Relaxed point defects in Sr4Al6TeO12 (I-43m)

Each is one defect in a periodic cell, named by the atoms that it adds and removes. Nearby atoms may have rearranged, and its site needn't be the most stable one. Unless it was free, the lattice is the bulk crystal's, which may come from another functional.

N in place of one O atom (Al24NO47Sr16Te4, charge -1), loosely relaxed in r2SCAN:
92
Lattice="-9.3934 -9.3934 0 -9.3934 0 -9.3934 0 -9.3934 -9.3934" pbc="T T T"
Sr -16.846 -16.845 -16.773
Sr -11.348 -11.352 -16.824
O -10.849 -10.85 -14.405
N -7.832 -7.836 -14.39
Te -14.056 -14.051 -14.094
Al -9.382 -11.743 -14.099
Al -11.741 -9.381 -14.1
Al -7.035 -9.395 -14.109
Al -9.39 -7.038 -14.109
O -7.88 -10.926 -13.804
O -10.924 -7.879 -13.807
O -9.719 -12.638 -12.64
O -12.635 -9.716 -12.639
O -6.152 -9.206 -12.581
O -9.204 -6.152 -12.583
Sr -6.74 -6.744 -12.275
Sr -12.126 -12.126 -12.167
Al -9.382 -14.093 -11.744
Al -14.091 -9.381 -11.744
Al -4.667 -9.424 -11.726
Al -9.424 -4.668 -11.725
Sr -7.38 -11.326 -11.397
Sr -11.32 -7.39 -11.396
Sr -11.333 -16.854 -11.328
Sr -16.847 -11.34 -11.331
O -10.84 -14.442 -10.857
O -7.911 -13.766 -10.869
O -14.435 -10.842 -10.861
O -13.765 -7.911 -10.869
O -4.949 -10.903 -10.847
O -4.328 -7.967 -10.837
O -10.904 -4.957 -10.848
O -7.969 -4.329 -10.833
O -12.632 -12.634 -9.785
O -6.187 -6.187 -9.735
Al -11.746 -14.084 -9.41
Al -7.054 -14.09 -9.385
Al -4.702 -11.758 -9.358
Al -14.082 -11.747 -9.411
Te -9.396 -9.387 -9.447
Te -0.039 -9.418 -9.403
Al -14.09 -7.056 -9.383
Al -4.707 -7.044 -9.41
Al -11.756 -4.706 -9.359
Al -7.043 -4.707 -9.409
O -3.247 -6.146 -9.058
O -6.144 -3.248 -9.059
O -6.177 -12.622 -9.047
O -12.623 -6.178 -9.044
O -10.858 -13.698 -7.965
O -13.694 -10.857 -7.968
O -7.951 -14.413 -7.929
O -4.393 -10.876 -7.895
O -14.416 -7.952 -7.927
O -5.034 -7.93 -7.935
O -7.925 -5.036 -7.932
O -10.873 -4.396 -7.897
Sr -11.279 -11.281 -7.492
Sr -7.465 -7.467 -7.484
Al -9.418 -14.067 -7.051
Al -14.066 -9.42 -7.05
Al -4.71 -9.392 -7.047
Al -9.39 -4.711 -7.048
Sr -6.627 -12.164 -6.619
Sr -12.16 -6.631 -6.618
Sr -2.768 -6.641 -6.609
Sr -6.641 -2.772 -6.609
O -9.06 -12.596 -6.177
O -6.177 -9.717 -6.167
O -12.594 -9.061 -6.178
O -3.237 -9.086 -6.178
O -9.713 -6.178 -6.168
O -9.087 -3.237 -6.178
O -0.433 -6.085 -6.138
O -6.08 -0.441 -6.134
O -10.835 -10.835 -5.056
O -7.933 -7.935 -5.038
Al -9.39 -11.732 -4.7
Al -11.731 -9.39 -4.701
Al -7.045 -9.39 -4.696
Al -9.389 -7.047 -4.696
Te -4.697 -4.703 -4.65
O -7.917 -10.861 -4.361
O -10.861 -7.917 -4.363
O -6.163 -9.046 -3.236
O -9.045 -6.165 -3.234
O -0.333 -3.2 -3.226
O -3.198 -0.333 -3.225
Sr -6.623 -6.624 -2.736
Sr -2.751 -2.752 -2.686
O -6.139 -6.139 -0.331
O -3.231 -3.234 -0.254

N in place of one O atom (Al24NO47Sr16Te4, charge +1, atomic moments summing to 1.1 μB), relaxed in r2SCAN:
92
Lattice="-9.3934 -9.3934 0 -9.3934 0 -9.3934 0 -9.3934 -9.3934" pbc="T T T"
Sr -16.774 -16.77 -16.885
Sr -11.356 -11.352 -16.813
O -10.844 -10.843 -14.383
N -7.911 -7.913 -14.431
Te -14.131 -14.129 -14.128
Al -9.384 -11.747 -14.084
Al -6.992 -9.467 -14.102
Al -11.747 -9.384 -14.083
Al -9.464 -6.995 -14.101
O -7.865 -10.947 -13.791
O -10.946 -7.864 -13.787
O -9.715 -12.627 -12.618
O -12.624 -9.716 -12.615
O -6.184 -9.082 -12.607
O -9.082 -6.19 -12.602
Sr -12.139 -12.146 -12.158
Sr -6.662 -6.663 -12.045
Al -9.391 -14.1 -11.748
Al -14.099 -9.391 -11.748
Al -4.702 -9.384 -11.734
Al -9.385 -4.706 -11.734
Sr -11.367 -16.825 -11.355
Sr -16.828 -11.362 -11.353
Sr -7.402 -11.384 -11.366
Sr -11.367 -7.421 -11.352
O -10.86 -14.427 -10.877
O -7.911 -13.799 -10.876
O -14.426 -10.859 -10.878
O -4.995 -10.861 -10.863
O -13.797 -7.907 -10.881
O -4.41 -7.904 -10.861
O -10.862 -5.005 -10.863
O -7.908 -4.411 -10.859
O -12.663 -12.663 -9.803
O -6.157 -6.157 -9.661
Al -11.745 -14.086 -9.416
Al -7.056 -14.086 -9.39
Al -14.086 -11.746 -9.417
Al -4.696 -11.746 -9.393
Te -18.758 -9.395 -9.373
Te -9.335 -9.34 -9.439
Al -14.086 -7.057 -9.39
Al -4.682 -7.039 -9.374
Al -11.744 -4.7 -9.393
Al -7.039 -4.683 -9.374
O -6.176 -12.616 -9.092
O -12.616 -6.179 -9.092
O -3.202 -6.177 -9.073
O -6.177 -3.202 -9.072
O -10.866 -13.693 -7.97
O -13.694 -10.869 -7.969
O -7.949 -14.387 -7.925
O -4.395 -10.883 -7.913
O -14.388 -7.95 -7.925
O -4.985 -7.917 -7.901
O -7.915 -4.987 -7.9
O -10.88 -4.396 -7.914
Sr -11.299 -11.299 -7.433
Sr -7.404 -7.406 -7.403
Al -9.428 -14.054 -7.061
Al -14.055 -9.429 -7.062
Al -4.698 -9.407 -7.043
Al -9.405 -4.697 -7.044
Sr -6.674 -12.118 -6.672
Sr -12.11 -6.677 -6.673
Sr -6.684 -2.777 -6.652
Sr -2.776 -6.671 -6.647
O -9.094 -12.578 -6.191
O -6.174 -9.707 -6.174
O -12.582 -9.095 -6.19
O -3.222 -9.112 -6.172
O -9.703 -6.172 -6.172
O -0.409 -6.097 -6.159
O -9.115 -3.217 -6.178
O -6.097 -0.417 -6.159
O -10.857 -10.857 -4.981
O -7.938 -7.938 -5.016
Al -9.386 -11.741 -4.691
Al -11.74 -9.386 -4.692
Al -7.048 -9.398 -4.699
Al -9.397 -7.048 -4.698
Te -4.681 -4.72 -4.637
O -7.906 -10.879 -4.384
O -10.88 -7.904 -4.385
O -6.173 -9.069 -3.233
O -9.075 -6.179 -3.227
O -0.286 -3.234 -3.22
O -3.228 -0.285 -3.218
Sr -6.684 -6.673 -2.709
Sr -2.702 -2.704 -2.709
O -6.187 -6.188 -0.256
O -3.225 -3.228 -0.307

N in place of one O atom (Al24NO47Sr16Te4, atomic moments summing to 0.6 μB), loosely relaxed in r2SCAN:
92
Lattice="-9.3934 -9.3934 0 -9.3934 0 -9.3934 0 -9.3934 -9.3934" pbc="T T T"
Sr -16.81 -16.8 -16.933
Sr -11.327 -11.327 -16.83
N -7.957 -7.958 -14.489
O -10.84 -10.837 -14.402
Te -14.146 -14.142 -14.088
Al -9.387 -11.745 -14.085
Al -6.989 -9.466 -14.101
Al -11.748 -9.383 -14.085
Al -9.464 -6.988 -14.101
O -7.877 -10.934 -13.773
O -10.934 -7.873 -13.776
O -9.733 -12.635 -12.628
O -12.634 -9.727 -12.626
O -6.162 -9.075 -12.616
O -9.073 -6.159 -12.619
Sr -12.172 -12.167 -12.194
Sr -6.669 -6.668 -12.054
Al -9.394 -14.098 -11.747
Al -14.101 -9.392 -11.747
Al -4.693 -9.385 -11.731
Al -9.388 -4.692 -11.731
Sr -11.336 -16.851 -11.329
Sr -16.856 -11.333 -11.326
Sr -7.437 -11.343 -11.336
Sr -11.356 -7.432 -11.344
O -10.854 -14.447 -10.868
O -7.919 -13.776 -10.872
O -14.447 -10.856 -10.874
O -5.008 -10.856 -10.856
O -13.784 -7.919 -10.869
O -10.859 -5.011 -10.856
O -4.387 -7.914 -10.848
O -7.92 -4.383 -10.845
O -12.666 -12.665 -9.821
O -6.153 -6.15 -9.676
Al -11.746 -14.081 -9.416
Al -7.058 -14.083 -9.391
Al -14.083 -11.744 -9.418
Al -4.698 -11.745 -9.39
Te -9.336 -9.34 -9.433
Al -14.088 -7.057 -9.388
Al -4.684 -7.037 -9.372
Al -11.748 -4.699 -9.391
Al -7.04 -4.681 -9.372
O -6.173 -12.618 -9.077
O -12.624 -6.171 -9.072
O -6.164 -3.212 -9.051
O -3.216 -6.16 -9.048
O -10.862 -13.671 -7.976
O -13.671 -10.857 -7.981
O -7.96 -14.399 -7.933
O -4.376 -10.876 -7.916
O -14.409 -7.959 -7.93
O -5.01 -7.924 -7.909
O -7.923 -5.006 -7.906
O -10.876 -4.377 -7.919
Sr -11.264 -11.26 -7.467
Sr -7.444 -7.441 -7.444
Al -9.431 -14.046 -7.06
Al -14.05 -9.43 -7.06
Al -4.698 -9.404 -7.044
Al -9.405 -4.696 -7.044
Sr -6.646 -12.145 -6.641
Sr -12.146 -6.643 -6.639
Sr -2.803 -6.646 -6.615
Sr -6.644 -2.811 -6.611
O -9.076 -12.579 -6.184
O -6.167 -9.721 -6.166
O -12.582 -9.073 -6.186
O -3.229 -9.091 -6.167
O -9.72 -6.165 -6.166
O -9.096 -3.224 -6.17
O -0.441 -6.07 -6.142
O -6.067 -0.451 -6.136
O -10.852 -10.849 -5
O -7.942 -7.941 -5.034
Al -9.386 -11.735 -4.691
Al -11.738 -9.383 -4.693
Al -7.048 -9.395 -4.699
Al -9.396 -7.046 -4.699
Te -4.709 -4.699 -4.642
O -7.912 -10.87 -4.364
O -10.873 -7.908 -4.367
O -6.17 -9.057 -3.236
O -9.057 -6.169 -3.236
O -0.308 -3.224 -3.22
O -3.226 -0.305 -3.222
Sr -6.651 -6.651 -2.729
Sr -2.744 -2.741 -2.744
O -6.178 -6.174 -0.276
O -3.234 -3.234 -0.323
Te -0.012 -0.011 -0.009
